Relaxed structures: Fm-3m LiBr(100) on P-43m Cu3TaS4(100)

4 cells of LiBr(100) on 2 of Cu3TaS4(100), with [01-1] along [011]; the film is strained by +0.1% and +0.1% in the plane and +0.1% along its normal. The learned potential PET-MAD placed the film on the substrate, for up to three pairs of terminations. DFT then relaxed up to 6 Å on each side of the interface, with the rest of the substrate held and the rest of the film rigid, and the same atoms of each slab alone.

The interface (28 Br, 24 Cu, 28 Li, 32 S and 8 Ta atoms), relaxed in r2SCAN+rVV10:
120
Lattice="5.4481 5.4481 0 -5.4481 5.4481 0 0 0 53.76" pbc="T T F"
Cu 2.723 2.725 7.309
S 1.382 1.383 8.472
S -1.34 4.108 8.467
S 1.344 6.791 8.463
S -1.38 9.514 8.469
Ta -2.722 2.724 9.65
Ta 2.726 2.725 9.841
Cu 0.003 2.796 9.801
Cu 2.644 5.447 9.801
Cu -2.652 5.451 9.799
Cu 0 8.092 9.802
S 4.034 6.858 11.045
S 1.412 9.481 11.046
S 1.392 4.053 11.161
S -1.396 6.84 11.161
Cu 2.723 2.724 12.531
Cu 2.724 8.171 12.453
S 1.391 1.391 13.879
S -1.391 4.057 13.879
S 4.057 4.057 13.879
S 1.391 6.839 13.879
Ta -2.724 2.724 15.213
Cu 0 2.724 15.213
Ta 2.724 2.724 15.213
Cu -2.724 5.448 15.213
Cu 2.724 5.448 15.213
Cu 0 8.172 15.213
S -1.391 1.391 16.546
S -4.057 4.057 16.546
S 1.391 4.057 16.546
S -1.391 6.839 16.546
Cu -2.724 2.724 17.937
Cu 2.724 2.724 17.937
S 1.391 1.391 19.328
S -1.391 4.057 19.328
S 4.057 4.057 19.328
S 1.391 6.839 19.328
Ta -2.724 2.724 20.661
Cu 0 2.724 20.661
Ta 2.724 2.724 20.661
Cu -2.724 5.448 20.661
Cu 2.724 5.448 20.661
Cu 0 8.172 20.661
S -1.391 1.391 21.994
S -4.057 4.057 21.994
S 1.391 4.057 21.994
S -1.391 6.839 21.994
Cu -2.721 2.727 23.349
Cu 2.727 2.726 23.415
S -1.385 4.063 24.71
S 1.392 6.84 24.711
S 1.414 1.413 24.807
S 4.041 4.041 24.805
Ta -2.72 2.728 26.034
Cu 0.003 2.773 26.067
Cu -2.674 5.451 26.067
Cu 2.682 5.452 26.066
Cu 0.004 8.131 26.066
Ta 2.728 2.728 26.194
S -1.384 1.391 27.373
S -4.058 4.065 27.372
S 1.335 4.121 27.382
S -1.327 6.783 27.382
Cu -2.722 2.727 28.675
Li 1.42 4.04 29.967
Li -1.41 6.874 29.967
Br 1.37 1.37 30.141
Br 4.088 4.094 30.141
Br -1.352 4.097 30.181
Br 1.356 6.809 30.182
Li -1.178 1.198 30.326
Li -4.258 4.269 30.323
Li 1.401 1.406 32.832
Br 1.357 4.099 32.849
Li 4.051 4.057 32.831
Br -1.355 6.81 32.849
Br -1.359 1.365 32.894
Br -4.087 4.095 32.894
Li -1.357 4.097 32.876
Li 1.36 6.814 32.876
Li -1.363 1.367 35.587
Br 1.361 1.367 35.587
Li -4.087 4.091 35.587
Br -1.363 4.091 35.587
Li 1.361 4.091 35.587
Br 4.085 4.091 35.587
Li -1.363 6.815 35.587
Br 1.361 6.815 35.587
Br -1.363 1.367 38.311
Li 1.361 1.367 38.311
Br -4.087 4.091 38.311
Li -1.363 4.091 38.311
Br 1.361 4.091 38.311
Li 4.085 4.091 38.311
Br -1.363 6.815 38.311
Li 1.361 6.815 38.311
Li -1.363 1.367 41.036
Br 1.361 1.367 41.036
Li -4.087 4.091 41.036
Br -1.363 4.091 41.036
Li 1.361 4.091 41.036
Br 4.085 4.091 41.036
Li -1.363 6.815 41.036
Br 1.361 6.815 41.036
Br -1.361 1.365 43.717
Br -4.085 4.089 43.717
Br 1.363 4.089 43.717
Br -1.361 6.813 43.717
Li 1.374 1.374 43.8
Li -1.35 4.098 43.8
Li 4.098 4.098 43.8
Li 1.374 6.822 43.8
Li -1.363 1.37 46.278
Li -4.087 4.094 46.278
Li 1.361 4.094 46.278
Li -1.363 6.818 46.278
Br 1.362 1.366 46.511
Br -1.362 4.09 46.511
Br 4.086 4.09 46.511
Br 1.362 6.814 46.511

The strained slab of Fm-3m LiBr(100) alone (28 Br and 28 Li atoms), relaxed in r2SCAN+rVV10:
56
Lattice="5.4481 5.4481 0 -5.4481 5.4481 0 0 0 30.24" pbc="T T F"
Br 1.353 1.368 6.922
Br -1.365 4.099 6.919
Br 1.369 6.814 6.92
Br -1.362 9.533 6.917
Li -1.346 1.375 7.153
Li -4.077 4.095 7.159
Li 1.363 4.107 7.162
Li -1.36 6.828 7.163
Li 1.358 1.366 9.622
Li -1.367 4.093 9.622
Li 4.083 4.101 9.623
Li 1.362 6.82 9.621
Br -1.361 1.369 9.718
Br 1.363 4.092 9.718
Br -1.364 6.814 9.718
Br 1.357 9.537 9.716
Li -1.365 1.368 12.398
Br 1.359 1.368 12.398
Li -4.089 4.092 12.398
Br -1.365 4.092 12.398
Li 1.359 4.092 12.398
Br 4.083 4.092 12.398
Li -1.365 6.816 12.398
Br 1.359 6.816 12.398
Br -1.365 1.368 15.123
Li 1.359 1.368 15.123
Br -4.089 4.092 15.123
Li -1.365 4.092 15.123
Br 1.359 4.092 15.123
Li 4.083 4.092 15.123
Br -1.365 6.816 15.123
Li 1.359 6.816 15.123
Li -1.365 1.368 17.848
Br 1.359 1.368 17.848
Li -4.089 4.092 17.848
Br -1.365 4.092 17.848
Li 1.359 4.092 17.848
Br 4.083 4.092 17.848
Li -1.365 6.816 17.848
Br 1.359 6.816 17.848
Br -1.363 1.366 20.529
Br -4.087 4.09 20.529
Br 1.361 4.09 20.529
Br -1.363 6.814 20.529
Li 1.372 1.375 20.612
Li -1.352 4.099 20.612
Li 4.096 4.099 20.612
Li 1.372 6.823 20.612
Li -1.365 1.371 23.09
Li -4.088 4.095 23.09
Li 1.36 4.095 23.09
Li -1.364 6.819 23.09
Br 1.36 1.367 23.323
Br -1.364 4.091 23.323
Br 4.084 4.091 23.323
Br 1.36 6.815 23.323
